Relaxed point defects in CdSe2 (Pbca)

Each is one defect in a periodic cell, named by the atoms that it adds and removes. Nearby atoms may have rearranged, and its site needn't be the most stable one. Unless it was free, the lattice is the bulk crystal's, which may come from another functional.

Cd in place of one Se atom (Cd25Se47, charge +1, atomic moments summing to 0.6 μB), relaxed in r2SCAN:
72
Lattice="6.6838 -6.731 0 -6.6838 -6.731 0 0 0 -20.2317" pbc="T T T"
Cd 3.248 -10.156 -20.228
Cd 3.26 -3.345 -20.205
Cd 0.039 -0.045 -19.966
Se -0.757 -10.85 -19.583
Se -2.706 -7.454 -19.557
Se 3.978 -7.493 -19.632
Se -0.758 -4.148 -19.648
Se 0.524 -6.978 -17.636
Se 2.65 -10.147 -17.439
Se 2.556 -3.415 -17.437
Se -6.295 -6.997 -17.214
Cd 3.111 -7.275 -17.066
Cd 0.05 -4.408 -16.962
Cd 0.058 -10.969 -16.901
Cd -3.603 -7.426 -16.871
Se -0.768 -8.31 -16.173
Se -2.653 -4.887 -16.195
Se 4.026 -4.839 -16.234
Cd -1.071 -2.015 -15.672
Se 3.02 -8.216 -14.41
Se 0.756 -11.536 -14.163
Se 0.802 -4.924 -14.187
Se -4.002 -8.22 -14.149
Cd -0.064 -7.469 -13.613
Cd -3.283 -4.201 -13.464
Cd 3.494 -4.143 -13.527
Cd 0.261 -0.558 -13.157
Se -0.599 -3.389 -13.024
Se -0.593 -10.103 -12.854
Se 4.206 -6.825 -12.882
Se -2.632 -6.833 -12.799
Se 0.741 -7.444 -10.828
Se -3.983 -4.065 -10.753
Se 2.682 -4.075 -10.81
Se -5.894 -7.479 -10.55
Cd 0.041 -10.029 -10.077
Cd 3.337 -6.698 -10.091
Cd -0.003 -3.372 -10.104
Cd -3.207 -6.682 -10.014
Se -0.688 -12.69 -9.5
Se -2.63 -9.4 -9.47
Se 4.068 -9.337 -9.489
Se -0.591 -5.99 -9.51
Se 0.713 -10.015 -7.367
Se -4.032 -6.648 -7.366
Se 2.638 -6.638 -7.365
Se 0.69 -3.302 -7.361
Cd -0.019 -12.685 -6.73
Cd -3.371 -9.333 -6.682
Cd 3.331 -9.305 -6.681
Cd 0.032 -5.933 -6.625
Se -0.691 -8.59 -6.1
Se -2.657 -5.225 -6.066
Se -0.69 -1.863 -6.081
Se 4.017 -5.238 -6.044
Se 0.63 -12.004 -4.059
Se -4.071 -8.609 -4.036
Se 2.62 -8.604 -4.023
Se 0.673 -5.213 -3.982
Cd -0.055 -9.39 -3.451
Cd 3.376 -5.977 -3.369
Cd -3.401 -5.949 -3.418
Cd -0.078 -2.551 -3.388
Se -0.763 -6.705 -2.83
Se -2.688 -10.01 -2.714
Se 5.978 -6.641 -2.658
Se -2.69 -3.305 -2.73
Se 0.627 -9.45 -0.665
Se -4.107 -6.052 -0.616
Se 2.581 -6.003 -0.604
Se 0.617 -2.628 -0.598
Cd -0.088 -6.782 -0.191

Cd in place of one Se atom (Cd25Se47, charge -1, atomic moments summing to 0.6 μB), loosely relaxed in r2SCAN:
72
Lattice="6.6838 -6.731 0 -6.6838 -6.731 0 0 0 -20.2317" pbc="T T T"
Cd -3.21 -10.038 -20.222
Cd 0.184 -6.696 -20.082
Se 4.135 -7.516 -19.756
Se -0.62 -10.842 -19.595
Se -0.675 -4.054 -19.591
Se -2.544 -7.404 -19.524
Se 2.657 -3.481 -17.557
Se 2.613 -10.185 -17.49
Se -5.916 -6.776 -17.472
Cd 0.831 -6.7 -17.212
Cd 3.516 -7.562 -17.012
Cd -0.041 -3.901 -16.874
Cd -0.007 -10.904 -16.684
Cd -3.361 -7.614 -16.675
Se 4.017 -4.926 -16.292
Se -0.864 -8.422 -16.18
Se -2.632 -4.868 -16.224
Se -0.641 -1.401 -16.134
Se 0.714 -5.159 -14.582
Se 2.65 -8.291 -14.239
Se 0.676 -11.661 -14.051
Se -4.168 -8.253 -14.049
Cd -0.121 -7.697 -13.659
Cd 3.172 -4.203 -13.657
Cd -3.207 -4.088 -13.507
Cd -0.138 -0.802 -13.296
Se -2.675 -6.828 -12.878
Se 3.908 -6.803 -12.892
Se -0.81 -10.291 -12.817
Se -0.696 -3.448 -12.814
Se 0.624 -7.443 -10.81
Se 2.584 -4.077 -10.758
Se 2.605 -10.792 -10.737
Se 0.652 -0.715 -10.617
Cd -3.35 -6.701 -10.164
Cd -0.129 -3.398 -10.165
Cd -0.041 -10.085 -10.136
Cd 3.251 -6.699 -10.141
Se -2.698 -9.365 -9.5
Se 3.955 -9.332 -9.453
Se -0.72 -6.041 -9.453
Se 5.924 -5.979 -9.418
Se 0.662 -9.971 -7.372
Se -4.047 -6.626 -7.388
Se 2.641 -6.626 -7.351
Se 0.654 -3.282 -7.392
Cd -3.401 -9.303 -6.752
Cd 0.014 -12.666 -6.701
Cd 3.298 -9.31 -6.714
Cd 0.024 -5.945 -6.686
Se -2.66 -5.218 -6.08
Se 4.018 -5.195 -6.057
Se -0.693 -1.859 -6.056
Se -0.715 -8.571 -6.046
Se 0.729 -11.935 -4.051
Se -4.009 -8.578 -4.057
Se 2.684 -8.59 -4.044
Se 0.71 -5.215 -4.023
Cd 0.005 -9.276 -3.404
Cd -3.251 -5.964 -3.434
Cd 3.394 -5.944 -3.41
Cd -0.006 -2.569 -3.397
Se -2.62 -9.98 -2.745
Se -0.63 -6.608 -2.651
Se 6.034 -6.622 -2.746
Se -2.628 -3.295 -2.747
Se -3.946 -6.06 -0.662
Se 2.754 -5.978 -0.671
Se 0.713 -9.348 -0.621
Se 0.757 -2.646 -0.628
Cd -6.587 -6.717 -0.013
Cd -3.379 -3.432 0.002

Cd in place of one Se atom (Cd25Se47, charge -3, atomic moments summing to 0.6 μB), relaxed in r2SCAN:
72
Lattice="6.6838 -6.731 0 -6.6838 -6.731 0 0 0 -20.2317" pbc="T T T"
Cd -2.651 -3.562 -19.968
Se -0.746 -10.914 -19.788
Se 4.162 -7.512 -19.679
Se -2.688 -7.558 -19.646
Se -0.397 -4.652 -18.893
Se 2.613 -3.736 -17.596
Se 2.616 -10.189 -17.477
Se -5.934 -6.916 -17.528
Cd 0.794 -6.577 -17.303
Cd 0.008 -10.918 -16.999
Cd 3.428 -7.537 -16.866
Cd -3.446 -7.905 -16.784
Se -0.861 -8.421 -16.388
Se 4.188 -4.938 -16.299
Cd -0.63 -4.013 -16.301
Se -0.682 -1.382 -16.064
Se -3.067 -5.009 -15.964
Se 0.944 -5.445 -14.833
Se 0.675 -11.598 -14.064
Se 2.694 -8.348 -14.106
Se -4.192 -8.272 -14.043
Cd -0.131 -7.725 -13.831
Cd 3.165 -4.194 -13.748
Cd -3.172 -4.044 -13.259
Cd -0.171 -0.726 -13.268
Se -0.849 -10.236 -12.857
Se -2.634 -6.859 -12.92
Se 3.883 -6.742 -12.833
Se -0.652 -3.375 -12.798
Se 0.623 -7.363 -10.853
Se 2.583 -4.026 -10.748
Se 2.598 -10.798 -10.616
Se -5.997 -7.364 -10.6
Cd -0.049 -9.972 -10.191
Cd -3.296 -6.722 -10.186
Cd -0.155 -3.336 -10.223
Cd 3.24 -6.657 -10.115
Se -2.685 -9.341 -9.477
Se -0.743 -12.613 -9.437
Se 3.959 -9.285 -9.407
Se -0.709 -6 -9.446
Se 0.692 -9.865 -7.421
Se -4.021 -6.571 -7.397
Se 2.663 -6.589 -7.353
Se 0.67 -3.234 -7.433
Cd 0.034 -12.58 -6.758
Cd -3.38 -9.252 -6.741
Cd 3.335 -9.274 -6.666
Cd 0.04 -5.912 -6.689
Se -2.642 -5.174 -6.068
Se 4.029 -5.138 -6.073
Se -0.64 -1.801 -6.066
Se -0.686 -8.528 -6.034
Se 0.731 -11.81 -4.149
Se -3.901 -8.488 -4.112
Se 0.762 -5.189 -4.064
Se 2.69 -8.551 -4.047
Cd 3.421 -5.914 -3.373
Cd -3.317 -5.823 -3.376
Cd 0.13 -2.492 -3.413
Cd 0.054 -9.235 -3.287
Se 6.043 -6.527 -2.877
Se -2.596 -9.941 -2.769
Se -0.657 -6.558 -2.745
Se -2.568 -3.205 -2.746
Se 0.612 -2.542 -0.834
Se 2.658 -6.141 -0.683
Se 0.831 -9.462 -0.561
Se -3.868 -5.88 -0.606
Cd -6.529 -6.755 -0.145
Cd 3.054 -3.342 -0.114
Cd -0.039 -6.942 -0.033

Se in place of one Cd atom (Cd23Se49, charge -2), loosely relaxed in r2SCAN:
72
Lattice="6.6838 -6.731 0 -6.6838 -6.731 0 0 0 -20.2317" pbc="T T T"
Cd -0.054 -13.188 -20.124
Cd -3.298 -10.068 -19.956
Se -0.77 -4.078 -19.777
Se 4.066 -7.467 -19.722
Se -2.636 -7.386 -19.599
Se -0.674 -10.718 -19.105
Se -5.723 -7.491 -17.675
Se 0.696 -6.633 -17.579
Se 2.4 -10.391 -17.491
Se 2.356 -3.133 -17.353
Cd 3.234 -7.829 -17.064
Cd -0.215 -4.122 -16.956
Se -0.947 -11.428 -16.761
Cd -3.012 -7.453 -16.677
Se -0.495 -8.314 -16.373
Se 3.519 -5.151 -16.265
Se -0.726 -1.521 -16.202
Se -2.721 -4.827 -16.138
Se 2.686 -8.27 -14.188
Se 0.655 -4.874 -14.174
Se -3.958 -8.292 -14.135
Se 0.813 -11.696 -13.972
Cd -0.024 -7.563 -13.756
Cd 3.379 -4.222 -13.558
Cd 0.038 -0.812 -13.532
Cd -3.307 -4.152 -13.438
Se -0.667 -10.21 -12.884
Se 4.062 -6.86 -12.864
Se -2.57 -6.887 -12.819
Se -0.681 -3.462 -12.824
Se 0.703 -7.429 -10.812
Se 2.681 -4.094 -10.761
Se -4.006 -4.096 -10.706
Se 0.711 -0.767 -10.713
Cd -0.002 -10.052 -10.177
Cd -3.31 -6.76 -10.126
Cd 3.34 -6.746 -10.142
Cd 0.025 -3.391 -10.091
Se -0.665 -12.725 -9.503
Se 4.057 -9.364 -9.451
Se -0.654 -6.023 -9.468
Se -2.64 -9.397 -9.448
Se 0.718 -9.965 -7.421
Se -3.999 -6.635 -7.4
Se 2.678 -6.581 -7.397
Se 0.734 -3.252 -7.367
Cd 0.044 -12.662 -6.752
Cd 3.351 -9.266 -6.709
Cd 0.049 -5.92 -6.693
Cd -3.329 -9.292 -6.649
Se -0.644 -8.565 -6.077
Se -2.637 -5.191 -6.109
Se 4.064 -5.193 -6.068
Se -0.649 -1.829 -6.073
Se 0.704 -11.918 -4.123
Se 2.75 -8.481 -4.116
Se 0.721 -5.16 -4.082
Se -4.011 -8.545 -4.044
Cd 0.073 -9.259 -3.419
Cd -3.314 -5.893 -3.419
Cd 3.404 -5.827 -3.328
Cd -0.005 -2.541 -3.336
Se -0.692 -6.573 -2.815
Se -2.633 -3.231 -2.809
Se -2.615 -9.905 -2.692
Se 6.038 -6.54 -2.716
Se 0.718 -9.346 -0.853
Se -4.07 -6.011 -0.676
Se 0.691 -2.59 -0.677
Se 2.689 -5.87 -0.571
Cd 0.061 -6.845 -0.067
Cd 3.189 -10.081 -0.025

Se in place of one Cd atom (Cd23Se49, charge -1, atomic moments summing to 0.7 μB), loosely relaxed in r2SCAN:
72
Lattice="6.6838 -6.731 0 -6.6838 -6.731 0 0 0 -20.2317" pbc="T T T"
Cd 3.187 -10.083 -20.218
Cd -3.351 -10.045 -20.025
Se 4.049 -7.481 -19.692
Se -0.765 -4.055 -19.71
Se -2.654 -7.378 -19.579
Se -0.728 -10.955 -19.364
Se -5.681 -7.555 -17.713
Se 2.431 -10.315 -17.49
Se 0.739 -6.623 -17.531
Se 2.43 -3.103 -17.381
Se -0.73 -11.427 -16.951
Cd 3.295 -7.75 -16.992
Cd -0.154 -4.123 -16.883
Cd -3.016 -7.425 -16.62
Se -0.489 -8.213 -16.287
Se 3.743 -5.083 -16.264
Se -2.723 -4.793 -16.155
Se -0.679 -1.527 -16.2
Se 2.688 -8.25 -14.184
Se 0.69 -4.838 -14.17
Se 0.727 -11.665 -14.088
Se -3.96 -8.263 -14.111
Cd -0.002 -7.497 -13.656
Cd 3.399 -4.2 -13.517
Cd -3.355 -4.149 -13.46
Cd 0.044 -0.784 -13.501
Se -0.671 -10.186 -12.895
Se 4.067 -6.853 -12.852
Se -2.591 -6.83 -12.811
Se -0.681 -3.436 -12.844
Se 0.703 -7.439 -10.8
Se -4.016 -4.1 -10.709
Se 2.677 -4.107 -10.743
Se 0.712 -0.749 -10.708
Cd 0 -10.066 -10.172
Cd -3.317 -6.764 -10.107
Cd 3.352 -6.76 -10.128
Cd 0.02 -3.388 -10.118
Se -0.67 -12.72 -9.493
Se -2.639 -9.398 -9.45
Se 4.05 -9.374 -9.455
Se -0.66 -6.019 -9.481
Se 0.702 -9.957 -7.409
Se -4.016 -6.636 -7.378
Se 2.675 -6.601 -7.38
Se 0.715 -3.258 -7.376
Cd 0.041 -12.637 -6.74
Cd -3.348 -9.301 -6.658
Cd 3.322 -9.28 -6.696
Cd 0.044 -5.933 -6.715
Se -0.669 -8.564 -6.07
Se -2.641 -5.194 -6.098
Se 4.052 -5.198 -6.058
Se -0.672 -1.826 -6.097
Se 0.69 -11.903 -4.088
Se 2.693 -8.504 -4.072
Se 0.699 -5.184 -4.085
Se -4.029 -8.551 -4.033
Cd 0.032 -9.251 -3.399
Cd -3.311 -5.901 -3.435
Cd -0.059 -2.558 -3.437
Cd 3.364 -5.827 -3.34
Se -0.688 -6.583 -2.776
Se 5.995 -6.577 -2.771
Se -2.665 -3.233 -2.762
Se -2.637 -9.912 -2.677
Se 0.684 -2.687 -0.754
Se 0.65 -9.326 -0.712
Se -4.048 -6.002 -0.687
Se 2.673 -5.904 -0.574
Cd 0.016 -6.751 -0.014
Cd 0.011 -0.041 -0.042

Se in place of one Cd atom (Cd47Se97, charge +2), relaxed in r2SCAN:
144
Lattice="0 13.4621 0 -13.3676 6.731 0 0 0 20.2317" pbc="T T T"
Se -2.647 12.737 0.648
Se -0.678 2.646 0.678
Se -9.362 5.996 0.661
Se -2.66 5.996 0.651
Se -7.397 9.376 0.671
Se -0.71 9.364 0.664
Se -9.337 12.695 0.672
Se -7.373 16.084 0.662
Se -4.007 3.269 2.735
Se -6.012 6.647 2.729
Se -4.022 9.981 2.726
Se -12.668 13.309 2.73
Se -6.005 13.375 2.746
Se -10.736 16.732 2.738
Se -12.7 6.702 2.771
Se -10.805 9.925 2.777
Cd -9.986 5.909 3.43
Cd -3.399 5.967 3.399
Se -13.331 9.264 3.396
Cd -6.636 9.322 3.412
Cd -3.401 12.649 3.385
Cd -10.03 12.728 3.428
Cd -13.355 16.037 3.394
Cd -6.687 16.045 3.408
Se -2.608 1.89 4.025
Se -0.637 5.139 4.023
Se -7.384 11.949 4.044
Se -0.702 12.01 4.042
Se -7.347 5.22 4.069
Se -9.384 8.585 4.083
Se -2.639 8.593 4.061
Se -9.354 15.351 4.078
Se -4.015 5.227 6.049
Se -12.725 8.618 6.002
Se -4.03 11.973 6.048
Se -12.685 15.325 6.042
Se -6.007 15.329 6.049
Se -6.005 8.592 6.053
Se -10.719 11.957 6.058
Se -10.737 18.709 6.066
Cd -6.71 5.958 6.735
Cd -3.342 9.326 6.727
Cd -0.053 12.621 6.744
Cd -6.713 12.695 6.722
Cd -10.007 16.064 6.743
Cd -3.363 2.609 6.771
Cd -9.956 9.361 6.762
Cd -13.366 12.709 6.763
Se -0.684 3.27 7.344
Se -2.639 6.641 7.359
Se -9.356 6.667 7.367
Se -7.347 10.02 7.384
Se -0.702 9.977 7.379
Se -9.346 13.375 7.371
Se -2.66 13.398 7.356
Se -7.371 16.744 7.375
Se -4.046 2.635 9.494
Se -5.995 6.004 9.476
Se -10.731 9.377 9.477
Se -4.038 9.373 9.472
Se -12.674 12.726 9.494
Se -5.997 12.737 9.476
Se -10.727 16.103 9.478
Se -12.677 19.488 9.462
Cd -10.014 6.736 10.129
Cd -3.345 6.74 10.118
Cd -6.686 10.1 10.144
Cd -0.003 10.097 10.129
Cd -10.016 13.469 10.131
Cd -3.348 13.451 10.123
Cd -6.701 16.831 10.131
Cd -0.005 3.381 10.176
Se -0.697 0.727 10.735
Se -2.66 4.093 10.741
Se -9.341 10.82 10.743
Se -2.651 10.814 10.742
Se -9.348 17.55 10.747
Se -0.694 7.449 10.75
Se -7.372 7.452 10.75
Se -7.374 14.184 10.75
Se -6.003 3.441 12.861
Se -10.728 6.802 12.853
Se -4.04 6.81 12.852
Se -12.671 10.167 12.877
Se -5.99 10.168 12.868
Se -10.726 13.54 12.857
Se -4.041 13.532 12.855
Se -12.679 16.913 12.859
Cd -3.378 4.134 13.52
Cd -13.355 7.493 13.526
Cd -6.667 7.498 13.529
Cd -10.034 10.87 13.519
Cd -3.362 10.863 13.521
Cd -13.349 14.247 13.527
Cd -6.669 14.23 13.524
Cd -10.049 17.59 13.525
Se -0.701 4.866 14.148
Se -2.661 1.493 14.156
Se -7.381 4.859 14.167
Se -9.346 8.219 14.156
Se -2.658 8.224 14.161
Se -7.37 11.59 14.167
Se -0.692 11.59 14.172
Se -9.344 14.952 14.165
Se -4.036 4.861 16.188
Se -12.682 8.229 16.198
Se -6.005 8.222 16.196
Se -10.72 11.59 16.187
Se -4.023 11.592 16.191
Se -12.685 14.951 16.208
Se -6.009 14.953 16.193
Se -10.726 18.307 16.196
Cd -6.71 4.133 16.806
Cd -0.029 4.146 16.774
Cd -10.008 7.484 16.806
Cd -3.335 7.505 16.814
Cd -6.689 10.87 16.815
Cd -0.019 10.864 16.829
Cd -10.007 14.231 16.823
Cd -3.344 14.242 16.809
Se -2.647 3.451 17.491
Se -7.387 6.806 17.501
Se -0.704 6.796 17.499
Se -9.325 10.16 17.46
Se -2.645 10.173 17.495
Se -7.381 13.536 17.507
Se -0.71 13.549 17.487
Se -9.339 16.894 17.499
Se -6.038 4.083 19.593
Se -10.726 7.446 19.608
Se -4.037 7.44 19.604
Se -12.691 10.795 19.625
Se -6.018 10.806 19.606
Se -10.713 14.146 19.626
Se -4.011 14.196 19.605
Se -12.681 17.538 19.641
Cd -10.011 10.092 20.149
Cd -3.412 3.398 20.194
Cd -6.699 6.737 20.22
Cd -0.011 6.746 20.206
Cd -3.365 10.097 20.206
Cd -0.012 13.446 20.171
Cd -6.666 13.454 20.22
Cd -10.017 16.803 20.218

One Cd vacancy (Cd47Se96, charge -2), relaxed in r2SCAN:
143
Lattice="0 13.4621 0 -13.3676 6.731 0 0 0 20.2317" pbc="T T T"
Cd -6.656 6.693 0.023
Cd -3.318 10.091 0.025
Cd -13.338 13.406 0.029
Cd -6.683 13.46 0.011
Cd -10.043 16.837 0.001
Cd -3.203 3.298 0.065
Cd -13.346 6.85 0.21
Cd -10.066 10.069 0.183
Se -9.326 6.01 0.627
Se -2.633 5.995 0.63
Se -7.362 9.351 0.616
Se -0.663 9.366 0.614
Se -9.33 12.739 0.623
Se -2.642 12.731 0.642
Se -7.366 16.114 0.62
Se -0.618 2.741 0.792
Se -5.943 6.613 2.746
Se -5.991 13.368 2.739
Se -10.698 16.726 2.738
Se -4.069 3.254 2.753
Se -10.866 9.916 2.797
Se -4.019 10.066 2.77
Se -12.711 13.397 2.754
Se -12.681 6.821 2.897
Cd -3.26 5.895 3.435
Cd -10.132 5.984 3.386
Cd -6.639 9.303 3.381
Cd -10.116 12.546 3.368
Cd -6.686 16.037 3.422
Cd -13.347 16.061 3.413
Cd -3.315 12.802 3.455
Se -2.527 1.922 3.963
Se -0.661 5.096 3.95
Se -7.396 5.237 4.019
Se -9.296 8.607 3.997
Se -7.379 11.944 4.032
Se -0.656 11.951 4.03
Se -9.351 15.257 4.027
Se -2.671 8.595 4.054
Se -12.764 8.606 5.924
Se -4.047 5.197 6.08
Se -6.012 8.587 6.075
Se -10.746 11.919 6.066
Se -4.036 11.951 6.082
Se -12.697 15.302 6.084
Se -5.992 15.287 6.082
Se -10.697 18.651 6.076
Cd -0.107 5.866 6.526
Cd -3.262 2.526 6.553
Cd -10.152 9.217 6.624
Cd -6.715 5.927 6.674
Cd -3.314 9.304 6.702
Cd -6.727 12.633 6.698
Cd -10.016 16.008 6.684
Cd -13.361 19.495 6.67
Se -0.69 3.228 7.387
Se -9.334 6.616 7.383
Se -2.662 6.616 7.379
Se -7.453 9.967 7.358
Se -0.688 10.029 7.372
Se -9.361 13.333 7.376
Se -2.653 13.355 7.394
Se -7.379 16.708 7.376
Se -4.022 2.64 9.437
Se -12.713 12.732 9.427
Se -6.004 5.983 9.477
Se -10.719 9.341 9.474
Se -4.036 9.353 9.484
Se -6.01 12.717 9.487
Se -10.72 16.083 9.49
Se -12.691 19.45 9.488
Cd -10.041 6.697 10.109
Cd -3.342 6.697 10.104
Cd -13.36 10.084 10.083
Cd -6.704 10.066 10.072
Cd -0.018 10.07 10.098
Cd -10.079 13.418 10.098
Cd -3.354 13.472 10.102
Cd -6.664 16.779 10.099
Se -0.692 0.706 10.77
Se -2.657 4.055 10.761
Se -7.378 7.427 10.76
Se -0.69 7.427 10.762
Se -9.351 10.789 10.759
Se -2.669 10.81 10.759
Se -7.401 14.152 10.762
Se -9.331 17.52 10.764
Se -12.682 10.172 12.849
Se -5.997 10.167 12.845
Se -4.034 13.535 12.848
Se -5.995 3.435 12.857
Se -10.718 6.802 12.857
Se -4.033 6.803 12.851
Se -10.718 13.529 12.86
Se -12.683 16.913 12.859
Cd -3.361 4.124 13.52
Cd -13.352 7.488 13.526
Cd -6.658 7.491 13.523
Cd -10.049 10.844 13.53
Cd -3.367 10.861 13.521
Cd -13.338 14.235 13.533
Cd -6.661 14.221 13.526
Cd -10.048 17.591 13.522
Se -2.66 1.482 14.167
Se -7.367 4.845 14.179
Se -0.683 4.855 14.172
Se -9.335 8.213 14.166
Se -2.656 8.219 14.161
Se -7.366 11.575 14.172
Se -0.691 11.582 14.188
Se -9.338 14.95 14.161
Se -4.02 4.855 16.182
Se -12.679 8.213 16.17
Se -5.987 8.216 16.18
Se -10.698 11.582 16.182
Se -4.031 11.585 16.179
Se -5.978 14.944 16.179
Se -12.683 14.983 16.193
Se -10.698 18.34 16.176
Cd -0.018 4.118 16.842
Cd -3.299 7.496 16.835
Cd -6.729 10.842 16.847
Cd -10.005 14.229 16.827
Cd -3.278 14.205 16.848
Cd -6.686 4.119 16.862
Cd -9.993 7.535 16.859
Cd -0.004 10.913 16.887
Se -2.648 3.428 17.489
Se -7.363 6.805 17.497
Se -0.677 6.811 17.494
Se -2.644 10.177 17.486
Se -7.368 13.539 17.486
Se -9.333 16.912 17.484
Se -9.347 10.195 17.551
Se -0.657 13.582 17.569
Se -5.933 4.063 19.597
Se -10.711 7.457 19.594
Se -4.011 7.455 19.599
Se -12.669 10.785 19.555
Se -5.986 10.81 19.587
Se -10.707 14.187 19.579
Se -4.015 14.175 19.592
Se -12.687 17.633 19.636
